Relaxed structures from a DFT study of W on Pd's site at the 1/2⟨110⟩ edge dislocation in Pd (Fm-3m)

They can include metastable forms and reference structures, such as a clean host or a free molecule. Learned potentials proposed many of the starting structures, and made any amorphous part.

The defect in the dipole's cell (Pd743W), relaxed in PBEsol with the first 502 atoms held:
744
Lattice="42.7653 0 0 0.0709 26.8455 2.3746 0 0 9.4982" pbc="T T T"
Pd 19.952 1.072 0.744
Pd 17.099 1.223 0.717
Pd 5.615 1.403 0.681
Pd 8.49 1.445 0.675
Pd 11.375 1.429 0.677
Pd 14.242 1.353 0.69
Pd 28.56 7.422 0.691
Pd 31.296 7.415 0.692
Pd 34.032 7.45 0.688
Pd 25.825 7.469 0.686
Pd 36.768 7.527 0.678
Pd 23.094 7.56 0.677
Pd 17.703 7.836 0.699
Pd 2.09 7.926 0.721
Pd 25.638 0.809 0.789
Pd 22.799 0.926 0.769
Pd 15.075 7.994 0.783
Pd 4.701 8.055 0.832
Pd 12.482 8.064 0.921
Pd 9.889 8.043 1.013
Pd 7.291 8.064 0.969
Pd 15.761 3.484 1.424
Pd 4.111 3.552 1.403
Pd 7.01 3.616 1.367
Pd 9.948 3.619 1.358
Pd 12.875 3.589 1.381
Pd 24.288 3.066 1.517
Pd 21.464 3.19 1.493
Pd 18.623 3.336 1.463
Pd 27.237 9.691 1.487
Pd 29.941 9.666 1.484
Pd 32.646 9.678 1.485
Pd 35.349 9.732 1.488
Pd 24.538 9.759 1.493
Pd 38.043 9.832 1.492
Pd 21.853 9.876 1.502
Pd 19.187 10.027 1.525
Pd 40.721 9.968 1.505
Pd 0.616 10.122 1.538
Pd 24.655 16.544 1.531
Pd 16.535 10.191 1.566
Pd 3.267 10.27 1.586
Pd 5.924 10.349 1.65
Pd 13.882 10.313 1.624
Pd 22.004 16.691 1.582
Pd 19.348 16.853 1.617
Pd 16.674 16.993 1.633
Pd 3.171 17.056 1.639
Pd 5.872 17.128 1.643
Pd 11.281 17.143 1.644
Pd 13.982 17.092 1.639
Pd 8.577 17.154 1.645
Pd 11.226 10.348 1.686
Pd 8.577 10.352 1.699
Pd 8.475 5.786 1.98
Pd 11.438 5.781 2
Pd 14.426 5.729 2.107
Pd 5.493 5.775 2.059
Pd 20.17 5.457 2.229
Pd 42.453 5.544 2.21
Pd 17.334 5.599 2.187
Pd 2.546 5.68 2.16
Pd 25.754 5.236 2.28
Pd 28.529 5.183 2.29
Pd 22.97 5.331 2.259
Pd 28.608 11.935 2.284
Pd 31.292 11.929 2.282
Pd 25.925 11.978 2.299
Pd 33.977 11.957 2.293
Pd 36.66 12.037 2.307
Pd 23.247 12.076 2.317
Pd 20.579 12.222 2.337
Pd 39.332 12.167 2.324
Pd 41.996 12.32 2.348
Pd 4.317 26.004 2.342
Pd 12.827 26.043 2.337
Pd 7.152 26.075 2.332
Pd 9.99 26.089 2.332
Pd 17.918 12.384 2.362
Pd 1.894 12.47 2.375
Pd 15.253 12.525 2.39
Pd 4.564 12.58 2.404
Pd 7.238 12.622 2.434
Pd 9.909 12.623 2.443
Pd 12.581 12.602 2.422
Pd 23.479 18.884 2.389
Pd 20.831 19.043 2.447
Pd 4.473 19.346 2.444
Pd 15.414 19.299 2.449
Pd 7.209 19.397 2.438
Pd 9.945 19.406 2.438
Pd 12.681 19.374 2.441
Pd 24.215 25.512 2.43
Pd 21.361 25.654 2.402
Pd 18.509 25.806 2.376
Pd 15.665 25.943 2.352
Pd 18.136 19.185 2.457
Pd 9.933 1.444 3.05
Pd 21.734 7.62 3.048
Pd 38.132 7.58 3.047
Pd 40.849 7.706 3.042
Pd 21.376 0.997 3.132
Pd 18.526 1.148 3.105
Pd 15.671 1.293 3.078
Pd 4.186 1.359 3.065
Pd 7.05 1.432 3.051
Pd 12.811 1.399 3.056
Pd 27.192 7.44 3.064
Pd 29.928 7.414 3.066
Pd 32.664 7.428 3.065
Pd 24.458 7.51 3.056
Pd 35.4 7.484 3.058
Pd 0.767 7.849 3.065
Pd 19.036 7.759 3.056
Pd 16.382 7.917 3.107
Pd 3.401 8 3.143
Pd 27.286 14.213 3.079
Pd 24.613 14.282 3.111
Pd 21.947 14.417 3.14
Pd 24.219 0.863 3.154
Pd 13.777 8.047 3.224
Pd 19.286 14.579 3.166
Pd 0.533 14.671 3.181
Pd 16.62 14.729 3.186
Pd 3.207 14.797 3.197
Pd 13.942 14.833 3.203
Pd 5.89 14.87 3.212
Pd 8.575 14.893 3.223
Pd 11.259 14.882 3.219
Pd 16.91 21.475 3.249
Pd 5.805 21.612 3.218
Pd 8.577 21.646 3.212
Pd 11.348 21.633 3.215
Pd 14.124 21.575 3.226
Pd 5.997 8.076 3.279
Pd 22.554 21.204 3.323
Pd 19.713 21.346 3.279
Pd 8.589 8.047 3.383
Pd 11.187 8.053 3.356
Pd 8.476 3.621 3.733
Pd 11.417 3.611 3.74
Pd 17.194 3.412 3.819
Pd 2.674 3.493 3.799
Pd 14.322 3.546 3.776
Pd 5.555 3.595 3.758
Pd 25.695 3.018 3.901
Pd 22.878 3.124 3.88
Pd 20.046 3.261 3.853
Pd 25.887 9.719 3.865
Pd 28.589 9.673 3.86
Pd 31.293 9.667 3.858
Pd 33.998 9.699 3.861
Pd 23.193 9.812 3.871
Pd 36.698 9.776 3.864
Pd 20.518 9.949 3.886
Pd 39.384 9.897 3.871
Pd 42.053 10.044 3.894
Pd 17.86 10.109 3.918
Pd 1.941 10.2 3.935
Pd 25.983 16.498 3.874
Pd 23.329 16.611 3.933
Pd 4.595 10.321 3.991
Pd 12.553 10.34 4.032
Pd 15.209 10.262 3.968
Pd 20.678 16.774 3.976
Pd 18.014 16.927 4.001
Pd 15.33 17.049 4.011
Pd 4.52 17.098 4.015
Pd 7.224 17.146 4.019
Pd 12.632 17.124 4.016
Pd 9.929 17.153 4.02
Pd 21.264 23.466 4.046
Pd 18.42 23.614 4.015
Pd 15.594 23.741 3.99
Pd 4.367 23.796 3.978
Pd 12.782 23.831 3.973
Pd 7.174 23.86 3.968
Pd 9.977 23.872 3.967
Pd 9.901 10.349 4.076
Pd 7.252 10.355 4.055
Pd 24.128 23.321 4.086
Pd 6.989 5.788 4.382
Pd 9.954 5.783 4.352
Pd 12.933 5.767 4.423
Pd 4.006 5.738 4.491
Pd 15.892 5.67 4.529
Pd 24.363 5.279 4.645
Pd 21.572 5.391 4.62
Pd 18.758 5.527 4.585
Pd 1.108 5.613 4.563
Pd 27.142 5.204 4.661
Pd 29.95 11.928 4.655
Pd 32.635 11.937 4.661
Pd 24.585 12.019 4.683
Pd 27.267 11.95 4.665
Pd 35.319 11.989 4.675
Pd 21.912 12.145 4.7
Pd 37.998 12.097 4.69
Pd 40.665 12.242 4.71
Pd 19.249 12.303 4.723
Pd 0.562 12.397 4.736
Pd 24.784 18.811 4.709
Pd 17.086 25.878 4.738
Pd 5.735 26.046 4.71
Pd 14.246 25.999 4.718
Pd 8.571 26.089 4.706
Pd 11.409 26.073 4.708
Pd 3.228 12.533 4.763
Pd 16.587 12.46 4.75
Pd 5.901 12.609 4.794
Pd 8.574 12.625 4.817
Pd 11.244 12.617 4.81
Pd 13.917 12.572 4.78
Pd 22.162 18.965 4.8
Pd 19.489 19.117 4.83
Pd 16.778 19.246 4.829
Pd 14.048 19.342 4.819
Pd 5.841 19.377 4.815
Pd 8.577 19.406 4.812
Pd 11.313 19.395 4.813
Pd 22.787 25.58 4.791
Pd 19.934 25.73 4.764
Pd 5.615 1.403 5.43
Pd 8.49 1.445 5.424
Pd 11.375 1.429 5.426
Pd 14.242 1.353 5.44
Pd 28.56 7.422 5.44
Pd 31.296 7.415 5.441
Pd 34.032 7.45 5.437
Pd 25.825 7.469 5.435
Pd 36.768 7.527 5.427
Pd 23.094 7.56 5.426
Pd 39.493 7.641 5.417
Pd 20.381 7.686 5.423
Pd 17.703 7.836 5.448
Pd 42.196 7.776 5.423
Pd 28.622 14.201 5.441
Pd 25.638 0.809 5.538
Pd 22.799 0.926 5.518
Pd 19.952 1.072 5.493
Pd 17.099 1.223 5.466
Pd 2.09 7.926 5.47
Pd 15.075 7.994 5.532
Pd 25.949 14.239 5.47
Pd 23.279 14.343 5.501
Pd 20.617 14.498 5.528
Pd 4.701 8.055 5.581
Pd 1.869 14.739 5.564
Pd 17.954 14.658 5.551
Pd 4.548 14.841 5.579
Pd 15.282 14.788 5.569
Pd 7.233 14.886 5.593
Pd 9.917 14.891 5.597
Pd 12.601 14.864 5.586
Pd 18.308 21.413 5.638
Pd 15.515 21.529 5.611
Pd 4.417 21.579 5.599
Pd 7.191 21.635 5.588
Pd 9.963 21.645 5.587
Pd 12.735 21.609 5.594
Pd 7.291 8.064 5.718
Pd 12.482 8.064 5.67
Pd 24 21.135 5.733
Pd 21.126 21.276 5.673
Pd 9.889 8.043 5.763
Pd 7.01 3.616 6.116
Pd 9.948 3.619 6.107
Pd 12.875 3.589 6.13
Pd 21.464 3.19 6.242
Pd 18.623 3.336 6.212
Pd 15.761 3.484 6.173
Pd 4.111 3.552 6.153
Pd 27.237 9.691 6.236
Pd 29.941 9.666 6.233
Pd 32.646 9.678 6.234
Pd 35.349 9.732 6.237
Pd 24.538 9.759 6.242
Pd 38.043 9.832 6.241
Pd 24.288 3.066 6.266
Pd 21.853 9.876 6.251
Pd 19.187 10.027 6.274
Pd 40.721 9.968 6.254
Pd 0.616 10.122 6.287
Pd 16.535 10.191 6.316
Pd 3.267 10.27 6.336
Pd 24.655 16.544 6.28
Pd 22.004 16.691 6.331
Pd 5.771 23.834 6.346
Pd 8.575 23.873 6.341
Pd 11.379 23.858 6.343
Pd 5.924 10.349 6.399
Pd 11.226 10.348 6.435
Pd 13.882 10.313 6.373
Pd 8.577 10.352 6.448
Pd 19.348 16.853 6.366
Pd 16.674 16.993 6.382
Pd 3.171 17.056 6.388
Pd 5.872 17.128 6.392
Pd 11.281 17.143 6.393
Pd 13.982 17.092 6.388
Pd 8.577 17.154 6.395
Pd 22.693 23.391 6.439
Pd 19.839 23.541 6.404
Pd 17.005 23.681 6.376
Pd 14.187 23.792 6.355
Pd 8.475 5.786 6.729
Pd 11.438 5.781 6.749
Pd 5.493 5.775 6.808
Pd 17.334 5.599 6.937
Pd 2.546 5.68 6.909
Pd 14.426 5.729 6.856
Pd 25.754 5.236 7.029
Pd 28.529 5.183 7.039
Pd 22.97 5.331 7.008
Pd 20.17 5.457 6.978
Pd 42.453 5.544 6.959
Pd 28.608 11.935 7.033
Pd 31.292 11.929 7.031
Pd 25.925 11.978 7.048
Pd 33.977 11.957 7.042
Pd 36.66 12.037 7.057
Pd 23.247 12.076 7.066
Pd 20.579 12.222 7.086
Pd 39.332 12.167 7.073
Pd 41.996 12.32 7.097
Pd 17.918 12.384 7.111
Pd 1.894 12.47 7.124
Pd 15.253 12.525 7.139
Pd 23.479 18.884 7.138
Pd 18.509 25.806 7.125
Pd 15.665 25.943 7.102
Pd 4.317 26.004 7.091
Pd 12.827 26.043 7.086
Pd 7.152 26.075 7.082
Pd 9.99 26.089 7.081
Pd 4.564 12.58 7.153
Pd 7.238 12.622 7.183
Pd 9.909 12.623 7.192
Pd 12.581 12.602 7.171
Pd 20.831 19.043 7.196
Pd 18.136 19.185 7.206
Pd 4.473 19.346 7.193
Pd 15.414 19.299 7.198
Pd 7.209 19.397 7.187
Pd 9.945 19.406 7.187
Pd 12.681 19.374 7.19
Pd 24.215 25.512 7.179
Pd 21.361 25.654 7.152
Pd 15.671 1.293 7.827
Pd 4.186 1.359 7.814
Pd 7.05 1.432 7.799
Pd 9.933 1.444 7.799
Pd 12.811 1.399 7.805
Pd 27.192 7.44 7.813
Pd 29.928 7.414 7.815
Pd 32.664 7.428 7.814
Pd 24.458 7.51 7.805
Pd 35.4 7.484 7.807
Pd 21.734 7.62 7.797
Pd 38.132 7.58 7.796
Pd 40.849 7.706 7.791
Pd 0.767 7.849 7.814
Pd 19.036 7.759 7.804
Pd 27.286 14.213 7.828
Pd 24.219 0.863 7.903
Pd 21.376 0.997 7.88
Pd 18.526 1.148 7.854
Pd 16.382 7.917 7.856
Pd 3.401 8 7.892
Pd 24.613 14.282 7.861
Pd 21.947 14.417 7.889
Pd 19.286 14.579 7.915
Pd 0.533 14.671 7.93
Pd 16.62 14.729 7.935
Pd 3.207 14.797 7.946
Pd 13.777 8.047 7.973
Pd 5.997 8.076 8.028
Pd 13.942 14.833 7.953
Pd 5.89 14.87 7.961
Pd 8.575 14.893 7.972
Pd 11.259 14.883 7.968
Pd 19.713 21.346 8.029
Pd 16.91 21.475 7.998
Pd 5.805 21.612 7.967
Pd 8.577 21.646 7.961
Pd 11.348 21.633 7.964
Pd 14.124 21.575 7.975
Pd 8.589 8.047 8.132
Pd 11.187 8.053 8.105
Pd 22.554 21.204 8.073
Pd 2.674 3.493 8.548
Pd 14.322 3.546 8.525
Pd 5.555 3.595 8.507
Pd 8.476 3.621 8.482
Pd 11.417 3.611 8.489
Pd 22.878 3.124 8.629
Pd 20.046 3.261 8.602
Pd 17.194 3.412 8.568
Pd 25.887 9.719 8.614
Pd 28.589 9.673 8.609
Pd 31.293 9.667 8.607
Pd 33.998 9.699 8.61
Pd 23.193 9.812 8.62
Pd 36.698 9.776 8.613
Pd 20.518 9.949 8.635
Pd 39.384 9.897 8.62
Pd 42.053 10.044 8.642
Pd 25.983 16.498 8.622
Pd 25.695 3.018 8.65
Pd 17.86 10.109 8.667
Pd 1.941 10.2 8.684
Pd 4.595 10.321 8.74
Pd 15.209 10.262 8.717
Pd 23.329 16.611 8.682
Pd 20.678 16.774 8.725
Pd 18.014 16.927 8.75
Pd 15.594 23.741 8.739
Pd 4.367 23.796 8.727
Pd 12.782 23.831 8.722
Pd 7.174 23.86 8.717
Pd 9.977 23.872 8.716
Pd 9.901 10.349 8.825
Pd 12.553 10.34 8.781
Pd 7.252 10.355 8.804
Pd 15.33 17.049 8.76
Pd 4.52 17.098 8.764
Pd 7.224 17.146 8.768
Pd 12.632 17.124 8.765
Pd 9.929 17.153 8.769
Pd 24.128 23.321 8.835
Pd 21.264 23.466 8.795
Pd 18.42 23.614 8.764
Pd 6.989 5.788 9.131
Pd 9.954 5.783 9.101
Pd 4.006 5.738 9.24
Pd 12.933 5.767 9.172
Pd 18.758 5.527 9.334
Pd 1.108 5.613 9.312
Pd 15.892 5.67 9.278
Pd 27.142 5.204 9.41
Pd 24.363 5.279 9.394
Pd 21.572 5.391 9.368
Pd 29.95 11.928 9.404
Pd 32.635 11.937 9.41
Pd 24.585 12.02 9.431
Pd 27.267 11.95 9.414
Pd 35.319 11.989 9.424
Pd 21.912 12.145 9.449
Pd 37.998 12.097 9.438
Pd 40.665 12.242 9.459
Pd 19.249 12.303 9.472
Pd 0.562 12.397 9.485
Pd 3.228 12.533 9.512
Pd 16.587 12.46 9.499
Pd 5.901 12.609 9.543
Pd 13.917 12.572 9.529
Pd 24.784 18.811 9.458
Pd 22.162 18.965 9.549
Pd 22.787 25.58 9.54
Pd 19.934 25.73 9.513
Pd 17.086 25.878 9.487
Pd 5.735 26.046 9.459
Pd 14.246 25.999 9.467
Pd 8.571 26.089 9.455
Pd 11.409 26.073 9.457
Pd 8.574 12.625 9.566
Pd 11.244 12.617 9.559
Pd 19.489 19.117 9.579
Pd 16.778 19.246 9.578
Pd 14.048 19.342 9.568
Pd 5.841 19.377 9.564
Pd 8.577 19.406 9.561
Pd 11.313 19.395 9.562
Pd 39.493 7.641 10.166
Pd 20.381 7.686 10.172
Pd 42.196 7.776 10.172
Pd 25.949 14.239 10.219
Pd 28.622 14.201 10.19
Pd 23.279 14.343 10.25
Pd 20.617 14.498 10.277
Pd 1.869 14.739 10.313
Pd 17.954 14.658 10.3
Pd 4.548 14.841 10.328
Pd 15.282 14.788 10.318
Pd 7.233 14.886 10.342
Pd 9.917 14.891 10.346
Pd 12.601 14.864 10.335
Pd 4.417 21.579 10.348
Pd 7.191 21.635 10.337
Pd 9.963 21.645 10.336
Pd 12.735 21.609 10.343
Pd 21.126 21.276 10.422
Pd 18.308 21.413 10.386
Pd 15.515 21.529 10.36
Pd 24 21.135 10.482
Pd 17.005 23.681 11.125
Pd 5.771 23.834 11.095
Pd 14.187 23.792 11.104
Pd 8.575 23.873 11.09
Pd 11.379 23.858 11.092
Pd 22.693 23.391 11.188
Pd 19.839 23.541 11.153
Pd 42.671 1.162 0.731
Pd 2.757 1.3 0.703
Pd 28.476 0.742 0.799
Pd 31.314 0.737 0.803
Pd 34.151 0.784 0.801
Pd 36.984 0.882 0.786
Pd 39.825 1.019 0.76
Pd 1.243 3.423 1.445
Pd 29.903 2.948 1.54
Pd 27.099 2.981 1.533
Pd 32.706 2.966 1.539
Pd 35.515 3.034 1.528
Pd 38.332 3.145 1.507
Pd 41.161 3.28 1.479
Pd 27.313 16.477 1.465
Pd 35.271 16.503 1.517
Pd 37.925 16.638 1.572
Pd 40.581 16.793 1.61
Pd 0.484 16.941 1.632
Pd 28.673 18.774 2.136
Pd 31.275 18.774 2.124
Pd 39.643 5.414 2.243
Pd 33.871 18.748 2.23
Pd 31.299 5.178 2.293
Pd 34.073 5.216 2.285
Pd 36.852 5.298 2.268
Pd 26.082 18.766 2.264
Pd 36.467 18.833 2.364
Pd 39.103 18.99 2.436
Pd 27.079 25.412 2.45
Pd 38.552 25.606 2.415
Pd 41.396 25.747 2.389
Pd 1.477 25.887 2.362
Pd 41.787 19.133 2.462
Pd 1.739 19.256 2.456
Pd 29.963 25.377 2.456
Pd 32.839 25.402 2.453
Pd 35.7 25.45 2.476
Pd 38.4 0.947 3.147
Pd 41.243 1.086 3.117
Pd 1.33 1.232 3.091
Pd 29.957 14.198 3.06
Pd 32.627 14.201 3.072
Pd 35.302 14.249 3.103
Pd 37.972 14.367 3.131
Pd 29.9 0.729 3.173
Pd 27.059 0.767 3.17
Pd 32.738 0.751 3.176
Pd 35.568 0.834 3.175
Pd 40.635 14.518 3.157
Pd 3.026 21.535 3.233
Pd 40.173 21.296 3.297
Pd 0.232 21.425 3.262
Pd 25.474 21.079 3.41
Pd 34.437 21.08 3.444
Pd 37.279 21.175 3.356
Pd 28.468 21.042 3.514
Pd 31.435 21.043 3.524
Pd 42.582 3.35 3.837
Pd 28.639 16.473 3.813
Pd 31.288 16.471 3.805
Pd 28.501 2.956 3.912
Pd 31.301 2.955 3.916
Pd 34.107 2.999 3.909
Pd 36.924 3.09 3.893
Pd 39.748 3.216 3.869
Pd 33.941 16.477 3.858
Pd 36.598 16.565 3.922
Pd 39.251 16.718 3.967
Pd 41.912 16.87 3.998
Pd 1.825 17.003 4.011
Pd 41.475 23.556 4.027
Pd 1.552 23.69 3.999
Pd 27.018 23.224 4.128
Pd 29.96 23.205 4.148
Pd 32.944 23.21 4.129
W 35.781 23.267 4.093
Pd 38.575 23.405 4.063
Pd 29.973 18.782 4.486
Pd 32.571 18.755 4.539
Pd 38.247 5.354 4.631
Pd 41.046 5.478 4.603
Pd 27.377 18.759 4.567
Pd 29.913 5.175 4.668
Pd 32.685 5.193 4.665
Pd 35.462 5.254 4.651
Pd 35.162 18.77 4.68
Pd 42.817 25.816 4.747
Pd 2.898 25.95 4.726
Pd 37.777 18.914 4.781
Pd 40.44 19.061 4.828
Pd 0.379 19.196 4.834
Pd 3.105 19.306 4.824
Pd 28.52 25.386 4.827
Pd 31.423 25.376 4.826
Pd 34.321 25.399 4.814
Pd 25.646 25.455 4.817
Pd 37.087 25.505 4.799
Pd 39.956 25.667 4.772
Pd 31.292 14.196 5.436
Pd 28.481 0.739 5.545
Pd 31.318 0.735 5.547
Pd 36.988 0.89 5.54
Pd 39.823 1.018 5.505
Pd 42.667 1.16 5.478
Pd 2.756 1.299 5.451
Pd 33.965 14.218 5.461
Pd 36.638 14.3 5.492
Pd 39.304 14.441 5.518
Pd 41.966 14.596 5.544
Pd 34.148 0.791 5.554
Pd 41.598 21.359 5.648
Pd 1.632 21.483 5.621
Pd 35.874 21.116 5.728
Pd 38.775 21.215 5.687
Pd 26.974 21.049 5.846
Pd 29.949 21.041 5.902
Pd 32.909 21.03 5.863
Pd 41.162 3.28 6.228
Pd 1.243 3.423 6.194
Pd 27.313 16.477 6.214
Pd 29.963 16.473 6.175
Pd 32.613 16.467 6.201
Pd 29.902 2.947 6.289
Pd 27.1 2.98 6.282
Pd 32.705 2.969 6.288
Pd 35.515 3.044 6.273
Pd 38.333 3.148 6.256
Pd 35.271 16.506 6.267
Pd 37.925 16.635 6.321
Pd 40.58 16.794 6.36
Pd 0.484 16.94 6.381
Pd 34.38 23.239 6.444
Pd 37.176 23.343 6.412
Pd 40.053 23.481 6.408
Pd 0.133 23.624 6.385
Pd 2.959 23.747 6.363
Pd 28.484 23.208 6.515
Pd 31.437 23.201 6.508
Pd 25.57 23.262 6.483
Pd 28.672 18.773 6.886
Pd 31.272 18.773 6.873
Pd 31.299 5.178 7.042
Pd 34.072 5.218 7.035
Pd 36.853 5.3 7.018
Pd 39.643 5.414 6.993
Pd 33.865 18.744 6.983
Pd 26.082 18.766 7.013
Pd 36.468 18.831 7.111
Pd 41.389 25.742 7.131
Pd 1.474 25.885 7.11
Pd 39.103 18.984 7.187
Pd 41.787 19.132 7.21
Pd 1.739 19.256 7.205
Pd 27.082 25.411 7.199
Pd 29.971 25.372 7.198
Pd 32.857 25.392 7.202
Pd 35.702 25.489 7.219
Pd 38.54 25.598 7.165
Pd 1.33 1.233 7.839
Pd 29.957 14.198 7.809
Pd 32.627 14.201 7.82
Pd 29.897 0.73 7.922
Pd 27.059 0.767 7.918
Pd 32.732 0.754 7.925
Pd 35.568 0.829 7.919
Pd 38.406 0.95 7.896
Pd 41.246 1.089 7.867
Pd 35.302 14.247 7.852
Pd 37.973 14.364 7.88
Pd 40.635 14.518 7.906
Pd 40.188 21.292 8.042
Pd 0.231 21.425 8.011
Pd 3.024 21.536 7.984
Pd 37.34 21.156 8.071
Pd 25.477 21.08 8.161
Pd 34.401 21.055 8.169
Pd 28.472 21.041 8.265
Pd 31.429 21.038 8.269
Pd 36.921 3.086 8.641
Pd 39.744 3.212 8.617
Pd 42.582 3.351 8.587
Pd 28.639 16.473 8.562
Pd 31.287 16.471 8.555
Pd 33.94 16.472 8.606
Pd 28.502 2.957 8.661
Pd 31.304 2.951 8.664
Pd 34.11 2.996 8.657
Pd 36.599 16.556 8.672
Pd 39.251 16.715 8.718
Pd 41.912 16.871 8.747
Pd 1.546 23.69 8.748
Pd 1.825 17.004 8.76
Pd 35.778 23.279 8.847
Pd 38.634 23.411 8.81
Pd 41.478 23.556 8.776
Pd 27.022 23.224 8.877
Pd 29.959 23.203 8.895
Pd 32.895 23.21 8.882
Pd 29.973 18.782 9.237
Pd 27.376 18.759 9.316
Pd 32.571 18.756 9.293
Pd 29.914 5.175 9.416
Pd 32.686 5.19 9.414
Pd 35.462 5.252 9.402
Pd 38.246 5.352 9.381
Pd 41.044 5.477 9.352
Pd 35.162 18.76 9.423
Pd 37.776 18.911 9.531
Pd 39.972 25.672 9.524
Pd 42.818 25.817 9.496
Pd 2.897 25.949 9.474
Pd 40.438 19.062 9.579
Pd 0.376 19.199 9.585
Pd 3.104 19.306 9.574
Pd 28.521 25.385 9.576
Pd 31.407 25.378 9.576
Pd 34.275 25.424 9.59
Pd 25.647 25.454 9.565
Pd 37.126 25.53 9.57
Pd 31.291 14.197 10.185
Pd 33.964 14.215 10.21
Pd 36.639 14.297 10.242
Pd 39.304 14.44 10.268
Pd 41.966 14.596 10.293
Pd 38.759 21.228 10.439
Pd 41.588 21.363 10.405
Pd 1.627 21.484 10.372
Pd 35.889 21.076 10.472
Pd 26.978 21.05 10.597
Pd 32.924 21.038 10.611
Pd 29.96 21.042 10.657
Pd 29.963 16.474 10.924
Pd 32.613 16.465 10.95
Pd 0.132 23.627 11.139
Pd 2.959 23.747 11.11
Pd 25.57 23.261 11.231
Pd 37.169 23.336 11.245
Pd 40.051 23.487 11.177
Pd 28.486 23.208 11.267
Pd 31.435 23.205 11.276
Pd 34.375 23.228 11.287
